Relaxed surfaces of TeCd30Hg4 (P3)

Miller indices refer to the conventional cell with roughly a = 5.1 Å, c = 35.2 Å. A slab's termination, or an adsorbate's site, needn't be the most stable one. Unless it was free, the lattice is the bulk crystal's, which may come from another functional.

A (0001) slab (30 Cd, 4 Hg and 1 Te atoms), relaxed in r2SCAN+rVV10 with the first 24 atoms held:
35
Lattice="5.0952 0 0 -2.5476 4.4126 0 0 0 46.569" pbc="T T F"
Cd 0 2.942 13.124
Cd 0 0 13.204
Cd 2.548 1.471 13.179
Cd 1.703 0.003 15.994
Cd 4.241 1.473 15.994
Cd 1.699 2.936 15.994
Cd 0 0 18.791
Hg 0 2.942 18.847
Cd 2.548 1.471 19.041
Cd 1.689 0.001 21.769
Cd 4.25 1.462 21.769
Cd 1.704 2.95 21.769
Cd 0 2.942 24.529
Hg 2.548 1.471 24.624
Cd 0 0 24.758
Cd -0.848 1.478 27.515
Cd 1.692 2.939 27.515
Cd -0.844 4.409 27.515
Cd 0 0 30.3
Cd 2.548 1.471 30.307
Cd 0 2.942 30.427
Cd -0.84 1.475 33.159
Cd 1.69 2.948 33.159
Cd -0.85 4.403 33.159
Hg 0 0 7.393
Cd 2.548 1.471 7.553
Cd 0 2.942 7.572
Cd 1.694 0.001 10.367
Cd 4.247 1.467 10.367
Cd 1.701 2.945 10.367
Cd 2.548 1.471 35.829
Hg 0 0 35.986
Cd 0 2.942 36.442
Cd 2.548 1.471 38.939
Te 0 2.942 39.396

A (10-10) slab (90 Cd, 12 Hg and 3 Te atoms), relaxed in r2SCAN+rVV10 with the first 35 atoms held:
105
Lattice="5.0952 0 0 0 35.1666 0 0 0 26.1588" pbc="T T F"
Hg 0 3.287 11.606
Cd 1.698 6.173 11.618
Cd 0 9.022 11.606
Cd 1.703 11.811 11.603
Cd 0 14.608 11.606
Cd 1.689 17.586 11.605
Cd 0 20.575 11.606
Cd 1.704 23.332 11.61
Cd 0 26.118 11.606
Cd 1.697 28.976 11.616
Hg 0 31.877 11.606
Te 2.548 0.03 13.077
Cd 2.548 3.007 13.077
Cd 4.236 6.173 13.07
Cd 2.548 8.942 13.077
Cd 4.247 11.811 13.082
Hg 2.548 14.664 13.077
Cd 4.251 17.586 13.069
Cd 2.548 20.346 13.077
Cd 4.24 23.332 13.079
Cd 2.548 26.244 13.077
Cd 4.238 28.976 13.071
Cd 2.548 32.066 13.077
Cd 0 3.482 14.548
Cd 1.709 6.173 14.542
Cd 0 8.996 14.548
Cd 1.693 11.811 14.545
Cd 0 14.858 14.548
Hg 0 20.441 14.548
Cd 1.699 23.332 14.541
Cd 0 26.124 14.548
Cd 1.708 28.976 14.543
Cd 0 31.643 14.548
Cd 0 34.612 14.548
Cd 1.703 17.586 14.556
Hg 2.576 33.195 6.802
Cd 3.627 27.777 7.379
Hg 0.802 14.768 7.533
Hg 3.095 4.532 7.609
Cd 0.632 5.963 7.645
Cd 3.299 10.401 7.569
Cd 3.415 16.196 7.573
Cd 3.547 21.997 7.602
Cd 3.587 24.915 7.552
Cd 3.884 30.588 7.562
Cd 3.153 7.482 7.67
Cd 0.844 11.848 7.734
Cd 3.373 13.29 7.656
Cd 1.005 26.392 7.654
Cd 0.925 20.546 7.754
Cd 1.074 23.458 7.81
Cd 0.62 8.915 7.857
Cd 0.985 17.663 7.937
Cd 3.512 19.1 7.88
Cd 1.371 29.308 8.436
Cd 0.282 3.153 8.586
Cd 0.316 32.645 8.647
Te 4.748 0.334 9.098
Cd 2.564 26.131 10.148
Cd 2.635 31.574 10.118
Cd 2.61 3.559 10.249
Cd 4.221 6.436 10.208
Cd 2.535 9.143 10.19
Cd 4.212 11.849 10.18
Cd 2.531 14.74 10.157
Cd 4.241 17.3 10.234
Hg 2.588 20.689 10.228
Cd 4.243 23.519 10.165
Cd 4.222 28.721 10.184
Cd 2.213 34.548 10.249
Hg 2.604 3.259 15.925
Cd 4.202 6.368 15.96
Cd 2.572 9.164 15.965
Cd 4.19 11.892 15.976
Cd 2.587 14.538 15.989
Cd 4.125 17.253 16.026
Cd 4.144 23.085 16.033
Cd 2.631 26.139 16.031
Cd 4.202 28.933 16.037
Hg 2.609 31.734 16.001
Cd 2.676 20.178 16.055
Te 4.952 0.242 17.311
Cd 0.2 3.138 17.539
Cd 1.517 23.713 17.573
Cd 0.139 26.46 17.602
Cd 1.668 28.986 17.619
Cd 1.259 17.852 17.678
Cd 0.406 20.862 17.694
Cd 0.105 31.643 17.698
Cd 0.351 8.73 17.809
Cd 2.372 33.964 17.893
Hg 0.55 14.736 18.028
Cd 0.762 11.684 18.326
Cd 2.904 4.49 18.469
Cd 2.886 7.384 18.499
Cd 0.397 5.854 18.611
Cd 3.233 13.154 18.647
Cd 3.206 10.278 18.689
Cd 3.767 18.818 18.732
Cd 3.198 16.025 18.812
Hg 2.947 21.538 19.025
Cd 4.098 24.128 18.959
Cd 2.668 26.586 19.108
Cd 4.231 29.06 19.126
Cd 2.665 31.447 19.189

A (0001) slab (30 Cd, 4 Hg and 1 Te atoms), relaxed in r2SCAN+rVV10 with the first 24 atoms held:
35
Lattice="5.0952 0 0 -2.5476 4.4126 0 0 0 47.0007" pbc="T T F"
Cd -0.839 1.477 13.918
Cd 1.688 2.948 13.918
Cd -0.85 4.4 13.918
Cd 2.548 1.471 16.741
Cd 0 2.942 16.687
Cd 0 0 16.767
Cd 1.703 0.003 19.557
Cd 4.241 1.473 19.557
Cd 1.699 2.936 19.557
Cd 0 0 22.353
Hg 0 2.942 22.409
Cd 2.548 1.471 22.603
Cd 1.689 0.001 25.332
Cd 4.25 1.462 25.332
Cd 1.704 2.95 25.332
Cd 0 2.942 28.091
Hg 2.548 1.471 28.186
Cd 0 0 28.32
Cd -0.848 1.478 31.077
Cd 1.692 2.939 31.077
Cd -0.844 4.409 31.077
Cd 0 0 33.863
Cd 2.548 1.471 33.869
Cd 0 2.942 33.989
Te 0 2.942 7.686
Cd 2.548 1.471 8.121
Cd 0 2.942 10.645
Hg 0 0 11.087
Cd 2.548 1.471 11.246
Cd 1.694 0.005 36.718
Cd 4.244 1.464 36.718
Cd 1.705 2.943 36.718
Cd 2.548 1.471 39.521
Cd 0 2.942 39.536
Hg 0 0 39.702

A (01-11) slab (90 Cd, 12 Hg and 3 Te atoms), relaxed in r2SCAN+rVV10 with the first 37 atoms held:
105
Lattice="5.0952 0 0 -2.5476 35.4424 0 0 0 27.5276" pbc="T T F"
Cd 1.699 12.453 11.568
Cd -0.848 24.065 11.581
Cd 0 9.604 11.92
Hg 2.548 21.197 11.948
Hg 0 32.728 11.983
Cd 1.688 6.856 12.258
Cd -0.845 18.366 12.312
Cd 1.697 29.851 12.354
Cd 2.548 15.658 12.643
Cd 0 3.716 12.659
Cd 0 27.013 12.7
Te 0 0.762 13.03
Cd -0.854 12.635 13.02
Cd 1.704 24.249 13.051
Cd 2.548 9.841 13.373
Cd 0 21.513 13.391
Cd 2.548 33.098 13.419
Cd 4.257 7.039 13.718
Cd 1.689 18.548 13.762
Cd -0.857 30.032 13.798
Cd 2.548 4.371 14.059
Cd 0 15.593 14.133
Cd 2.548 27.322 14.144
Cd 1.703 12.818 14.478
Cd -0.856 24.432 14.509
Cd 2.548 0.365 14.562
Cd 0 10.05 14.829
Cd 2.548 21.469 14.878
Cd 0 32.862 14.931
Cd 1.698 7.225 15.196
Cd -0.844 18.731 15.214
Cd 1.708 30.215 15.259
Hg 0 4.36 15.543
Hg 2.548 15.832 15.586
Cd 0 27.386 15.618
Cd -0.849 13.002 15.947
Cd 1.699 24.614 15.959
Cd 3.767 15.004 7.163
Cd 3.509 11.99 7.377
Cd 1.036 13.434 7.379
Hg 0.39 19.256 7.565
Cd 3.572 9.011 7.789
Cd 1.279 16.415 7.84
Cd 0.982 10.55 8.036
Cd 3.324 6.025 8.112
Hg -1.176 31.02 8.081
Cd -1.402 28.163 8.342
Cd 0.955 7.612 8.488
Cd 3.451 3.182 8.676
Cd -1.362 25.343 8.825
Cd 1.095 26.822 8.753
Cd 2.816 19.917 8.921
Cd -1.265 22.537 8.882
Te 2.46 0.529 9.009
Cd 0.418 33.08 9.034
Cd 1.405 29.808 9.141
Cd 0.705 4.724 9.2
Cd -1.139 17.187 9.299
Cd 2.664 14.453 9.823
Cd 1.389 23.843 9.788
Cd -0.784 11.944 10.162
Cd 2.467 35.154 10.302
Cd 2.499 9.481 10.49
Cd 0.207 20.662 10.464
Cd 2.672 32.203 10.559
Cd 1.539 17.882 10.744
Cd 4.236 6.93 10.797
Cd -0.858 29.384 10.976
Hg 0.078 15.082 11.106
Hg 2.608 4.118 11.238
Cd 2.583 26.747 11.278
Cd 2.59 10.415 16.268
Hg 2.707 32.725 16.401
Hg 0.083 21.785 16.465
Cd 4.153 7.688 16.588
Cd 1.609 18.854 16.68
Cd -0.86 30.022 16.767
Cd 2.655 4.186 17.03
Cd 2.526 27.493 17.038
Cd 0.086 16.087 17.067
Te 2.135 1.303 17.217
Cd -0.879 24.943 17.37
Cd 2.095 35.269 17.35
Cd 1.647 13.424 17.543
Cd 0.087 10.821 17.896
Cd 2.739 21.347 17.967
Cd 1.537 8.225 18.109
Cd 0.335 32.829 18.069
Cd 0.293 5.361 18.316
Cd -1.037 18.618 18.269
Cd 2.798 15.946 18.78
Cd 1.26 23.847 18.953
Cd -0.933 13.371 19.126
Cd 0.465 27.164 19.142
Cd -2.046 31.672 19.165
Cd 2.612 10.949 19.322
Hg 2.882 5.876 19.434
Cd 0.612 30.179 19.381
Cd 4.102 8.465 19.54
Cd 0.283 20.952 19.611
Cd -1.948 28.783 19.614
Cd 1.462 18.35 19.731
Cd 3.029 25.931 19.954
Cd -1.32 23.18 20.106
Hg 0.34 15.656 20.308

A (01-11) slab (150 Cd, 20 Hg and 5 Te atoms), relaxed in r2SCAN+rVV10 with the first 37 atoms held:
175
Lattice="5.0952 0 0 -2.5476 35.4424 0 0 0 36.2841" pbc="T T F"
Cd -0.849 13.002 15.947
Cd 1.699 24.614 15.959
Cd 2.548 10.154 16.298
Hg 0 21.747 16.326
Hg 2.548 33.278 16.362
Cd 4.236 7.406 16.637
Cd 1.703 18.916 16.69
Cd -0.85 30.4 16.733
Cd 2.548 4.266 17.037
Cd 0 16.208 17.021
Cd 2.548 27.563 17.079
Te 2.548 1.311 17.408
Cd 1.693 13.184 17.398
Cd -0.844 24.799 17.43
Cd 0 10.391 17.751
Cd 2.548 22.063 17.769
Cd 0 33.647 17.798
Cd 1.709 7.589 18.097
Cd -0.859 19.098 18.14
Cd 1.69 30.581 18.176
Cd 0 4.92 18.437
Cd 2.548 16.142 18.512
Cd 0 27.871 18.522
Cd 0 0.914 18.94
Cd -0.845 13.367 18.857
Cd 1.692 24.982 18.888
Cd 2.548 10.6 19.207
Cd 0 22.019 19.257
Cd 2.548 33.412 19.31
Cd 4.246 7.774 19.574
Cd 1.704 19.28 19.592
Cd -0.84 30.765 19.638
Hg 2.548 4.91 19.921
Hg 0 16.382 19.964
Cd 2.548 27.935 19.997
Cd 1.699 13.551 20.325
Cd -0.848 25.164 20.338
Cd 0.613 15.465 7.031
Cd 3.209 14.016 7.27
Cd 3.208 16.885 7.32
Cd 0.701 12.62 7.66
Hg 0.754 18.314 7.732
Cd 3.318 8.281 7.929
Cd 0.654 9.79 8.168
Hg -1.997 30.952 8.196
Cd 3.214 5.392 8.336
Cd 0.787 6.894 8.283
Cd 3.225 11.289 8.297
Cd 0.642 29.443 8.291
Cd -1.917 27.974 8.501
Cd 0.658 26.517 8.647
Cd 3.347 19.433 8.658
Cd 3.29 25.063 8.776
Cd 0.372 32.3 9.013
Cd 3.308 2.619 9.051
Cd 0.848 23.628 9.242
Cd 3.378 22.203 9.318
Cd 0.566 4.2 9.427
Cd 0.772 20.663 9.578
Te 0.552 35.334 9.577
Cd 1.713 15.053 9.845
Cd -0.821 13.489 10.203
Hg -0.757 16.535 10.279
Cd 2.521 9.458 10.505
Cd 4.188 6.933 10.777
Cd 2.677 32.022 10.835
Cd 1.77 17.95 10.86
Cd -0.953 29.307 10.921
Cd -1.971 35.039 11.012
Cd 2.515 26.668 11.211
Cd 1.721 12.377 11.282
Hg 2.657 4.229 11.363
Cd -0.972 24.116 11.573
Cd -0.018 9.839 11.719
Hg 2.507 21.206 11.93
Hg 0.096 32.542 12.038
Cd 1.611 7.048 12.145
Cd -0.749 18.858 12.15
Cd 1.578 29.586 12.226
Cd 0.066 3.912 12.593
Cd 2.709 15.432 12.597
Cd 0 26.949 12.593
Cd 1.598 24.268 12.94
Cd -0.813 12.739 12.973
Cd -0.008 21.613 13.234
Cd 2.581 10.122 13.344
Te 0.405 1.093 13.482
Cd 2.569 33.323 13.486
Cd 4.203 7.297 13.682
Cd 1.716 18.399 13.744
Cd -0.955 30.051 13.765
Cd 0.116 15.641 13.963
Cd 2.587 27.252 14.134
Cd 2.591 4.679 14.164
Cd 1.706 12.926 14.418
Cd -0.929 24.311 14.517
Cd 2.955 0.239 14.713
Cd 0.022 10.171 14.785
Cd 2.544 21.376 14.869
Cd 0.002 32.764 14.942
Cd 1.658 7.446 15.144
Cd -0.839 18.662 15.159
Cd 1.66 30.105 15.241
Hg 0.032 4.452 15.534
Hg 2.614 15.8 15.564
Cd 0.014 27.336 15.599
Cd 0.02 10.842 20.674
Hg 2.603 22.301 20.748
Hg -0.044 34.037 20.73
Cd 1.657 8.116 20.993
Cd -0.884 19.407 21.083
Cd 1.603 31.063 21.137
Cd 0.029 4.91 21.406
Cd 2.579 16.646 21.421
Te 0.284 2 21.516
Cd 0.061 28.181 21.481
Cd -0.864 13.848 21.826
Cd 1.615 25.294 21.848
Cd 2.591 11.129 22.144
Cd 0.1 22.43 22.232
Cd 2.448 33.901 22.35
Cd 4.205 8.402 22.451
Cd 1.632 19.607 22.518
Cd 2.866 0.994 22.558
Cd -0.994 31.297 22.557
Cd 2.625 5.715 22.723
Cd 0.082 16.793 22.923
Cd 2.675 28.595 22.885
Cd 1.661 14.007 23.338
Cd -1.017 25.694 23.262
Cd 0.074 11.268 23.648
Cd 2.722 22.874 23.672
Cd -0.125 33.909 23.916
Cd 1.632 8.451 23.973
Cd -0.988 19.87 24.025
Hg 0.122 5.624 24.229
Cd 1.375 31.152 24.235
Hg 2.69 16.827 24.408
Cd 0.393 28.108 24.539
Cd -0.885 14.169 24.865
Cd 1.306 25.26 24.962
Cd 2.631 11.533 25.084
Cd 0.341 1.042 25.243
Te 2.857 2.371 25.181
Hg 0.316 22.341 25.282
Cd -1.252 30.299 25.336
Cd 4.145 8.736 25.36
Cd 1.542 19.399 25.445
Hg 2.426 33.794 25.48
Cd 2.743 5.259 25.658
Cd 2.972 27.492 25.766
Cd 0.164 16.813 25.939
Cd -1.263 24.602 26.149
Cd 1.641 14.262 26.542
Cd 2.814 21.729 26.585
Cd 0.077 11.715 26.712
Cd -0.088 32.962 26.699
Cd 1.602 9.17 26.906
Cd 0.366 6.354 27.046
Cd -0.94 19.253 27.161
Cd 2.443 31.755 27.512
Cd 2.806 16.741 27.726
Cd -0.928 14.174 28.122
Hg 2.948 6.735 28.201
Cd 2.601 11.741 28.186
Cd -0.033 30.42 28.157
Cd 4.178 9.301 28.347
Cd 2.526 29.003 28.323
Cd 2.518 26.076 28.406
Cd -0.021 27.534 28.419
Cd 1.569 19.25 28.618
Cd 0.088 21.718 28.588
Cd 0.052 24.633 28.863
Cd 2.614 23.209 29.002
Hg 0.326 16.533 29.259

A (01-11) slab (90 Cd, 12 Hg and 3 Te atoms), relaxed in r2SCAN+rVV10 with the first 43 atoms held:
105
Lattice="5.0952 0 0 -2.5476 35.4424 0 0 0 28.2906" pbc="T T F"
Hg 2.548 3.811 11.525
Hg 0 15.283 11.568
Cd 2.548 26.836 11.601
Cd 1.699 12.453 11.929
Cd -0.848 24.065 11.942
Cd 0 9.604 12.281
Hg 2.548 21.197 12.309
Hg 0 32.728 12.344
Cd 1.688 6.856 12.619
Cd -0.845 18.366 12.672
Cd 1.697 29.851 12.715
Cd 0 3.716 13.02
Cd 2.548 15.658 13.004
Cd 0 27.013 13.061
Te 0 0.762 13.39
Cd -0.854 12.635 13.381
Cd 1.704 24.249 13.412
Cd 2.548 9.841 13.733
Cd 0 21.513 13.751
Cd 2.548 33.098 13.78
Cd 4.257 7.039 14.079
Cd 1.689 18.548 14.123
Cd -0.857 30.032 14.159
Cd 2.548 4.371 14.42
Cd 0 15.593 14.494
Cd 2.548 27.322 14.505
Cd 1.703 12.818 14.839
Cd 2.548 0.365 14.923
Cd -0.856 24.432 14.87
Cd 0 10.05 15.19
Cd 2.548 21.469 15.239
Cd 0 32.862 15.292
Cd 1.698 7.225 15.556
Cd -0.844 18.731 15.575
Cd 1.708 30.215 15.62
Hg 0 4.36 15.904
Hg 2.548 15.832 15.947
Cd 0 27.386 15.979
Cd -0.849 13.002 16.307
Cd 1.699 24.614 16.32
Cd 2.548 10.154 16.659
Hg 0 21.747 16.687
Hg 2.548 33.278 16.722
Cd -0.692 26.14 7.314
Hg 0.358 21.277 7.606
Hg 3.827 13.795 7.733
Cd 1.772 24.708 7.719
Cd 1.987 27.62 7.746
Cd 3.008 11.058 7.889
Cd 3.131 8.226 8.181
Cd 1.506 18.611 8.159
Cd -0.493 28.928 8.339
Cd 0.289 16.022 8.395
Cd 0.593 6.909 8.625
Cd 3.002 5.364 8.65
Cd 2.15 30.342 8.701
Cd 0.445 9.872 8.796
Cd -0.836 23.655 8.858
Cd 1.3 13.106 9.019
Cd 3.275 2.533 9.053
Cd 2.821 21.061 9.136
Cd -0.193 31.794 9.422
Te 0.362 35.26 9.405
Cd -1.019 18.376 9.628
Cd 0.356 4.221 9.818
Cd 2.725 15.637 9.945
Cd 0.1 26.579 10.179
Cd 4.175 11.999 10.546
Cd 1.704 23.722 10.488
Cd 0.114 20.993 10.811
Cd -2.154 34.987 10.803
Cd 2.538 9.321 10.871
Cd 2.456 32.102 10.924
Cd 4.193 6.728 11.18
Cd 1.608 18.193 11.207
Cd -0.889 29.363 11.249
Cd 4.149 7.58 16.939
Cd 1.626 18.851 17.069
Cd -0.894 30.424 17.111
Cd 2.675 4.142 17.404
Cd 0.026 16.334 17.518
Cd 2.604 27.812 17.576
Te 2.604 1.257 17.665
Cd 1.554 13.665 17.875
Cd -0.927 25.183 17.887
Cd 0.2 10.961 18.242
Cd 2.768 22.453 18.238
Cd 0.063 33.152 18.3
Cd 1.327 8.196 18.584
Cd -2.491 35.408 18.631
Cd 0.372 5.234 18.719
Cd -1.077 19.21 18.717
Cd 1.603 30.533 18.699
Cd 2.575 16.609 18.994
Cd 0.094 27.952 19.114
Cd -1.008 14.122 19.213
Cd 1.633 25.508 19.268
Cd 2.763 11.533 19.481
Cd 0.229 22.982 19.525
Hg 3.007 6.091 19.646
Cd 1.351 20.314 19.605
Cd 3.855 8.877 19.762
Cd -2.278 33.005 20.143
Cd -1.094 30.261 20.251
Hg 0.391 32.457 21.462
